Relaxed structures: CH on BiClTe

In the stack, the two sheets are strained by up to about 3% to share a cell.

The stack (Bi7C38Cl7H38Te7), relaxed in r2SCAN+rVV10:
97
Lattice="11.1244 0 0 5.5622 9.634 0 0 0 23.0199" pbc="T T F"
Cl 4.765 0.916 6.98
Cl 11.921 2.295 6.98
Cl 7.948 3.668 6.98
Cl 3.973 5.049 6.98
Cl 11.124 6.422 6.979
Cl 7.151 7.796 6.98
Cl 14.301 9.177 6.98
Bi 0 0 8.624
Bi 7.151 1.377 8.624
Bi 3.179 2.753 8.624
Bi 10.33 4.129 8.624
Bi 6.356 5.505 8.623
Bi 13.508 6.881 8.623
Bi 9.535 8.258 8.623
Te 2.385 0.46 10.41
Te 9.535 1.834 10.412
Te 5.563 3.211 10.411
Te 12.712 4.587 10.411
Te 8.739 5.965 10.409
Te 4.768 7.341 10.411
Te 11.92 8.715 10.408
H 8.505 0.507 13.347
H 4.117 1.015 13.346
H 10.852 1.521 13.349
H 6.459 2.027 13.348
H 2.066 2.536 13.346
H 8.799 3.046 13.348
H 4.406 3.551 13.349
H 11.14 4.057 13.347
H 6.751 4.565 13.346
H 4.7 6.083 13.349
H 11.434 6.592 13.345
H 7.043 7.1 13.346
H 13.776 7.606 13.346
H 9.385 8.114 13.346
H 4.995 8.624 13.349
H 1.771 -0.001 13.353
H 13.486 5.073 13.351
H 9.094 5.577 13.354
H 11.726 9.13 13.354
C 1.773 0 14.459
C 8.506 0.508 14.455
C 4.116 1.015 14.454
C 10.85 1.522 14.456
C 6.458 2.029 14.455
C 2.066 2.536 14.454
C 8.799 3.044 14.455
C 4.408 3.551 14.456
C 11.141 4.057 14.455
C 6.751 4.565 14.454
C 13.484 5.072 14.458
C 9.093 5.578 14.46
C 4.701 6.085 14.456
C 11.434 6.593 14.454
C 7.043 7.1 14.454
C 13.777 7.607 14.454
C 9.385 8.114 14.454
C 4.994 8.622 14.456
C 11.727 9.129 14.46
C 0.31 0.17 14.915
C 7.043 0.677 14.915
C 2.652 1.184 14.912
C 9.385 1.691 14.912
C 4.994 2.198 14.912
C 11.727 2.705 14.912
C 7.336 3.213 14.912
C 2.945 3.719 14.913
C 9.678 4.226 14.915
C 5.287 4.733 14.913
C 12.02 5.241 14.912
C 7.629 5.748 14.913
C 14.362 6.255 14.914
C 9.971 6.762 14.913
C 5.579 7.269 14.912
C 12.313 7.776 14.913
C 7.922 8.283 14.913
C 14.654 8.79 14.912
C 10.263 9.297 14.914
H 0.309 0.17 16.021
H 7.045 0.679 16.021
H 2.653 1.186 16.019
H 9.385 1.691 16.018
H 4.994 2.198 16.018
H 11.728 2.706 16.018
H 7.336 3.213 16.018
H 2.944 3.718 16.02
H 9.679 4.225 16.021
H 5.288 4.733 16.019
H 12.018 5.241 16.018
H 7.626 5.748 16.019
H 14.362 6.256 16.02
H 9.972 6.764 16.019
H 5.58 7.269 16.018
H 12.314 7.773 16.019
H 7.922 8.281 16.019
H 14.654 8.79 16.018
H 10.261 9.297 16.02
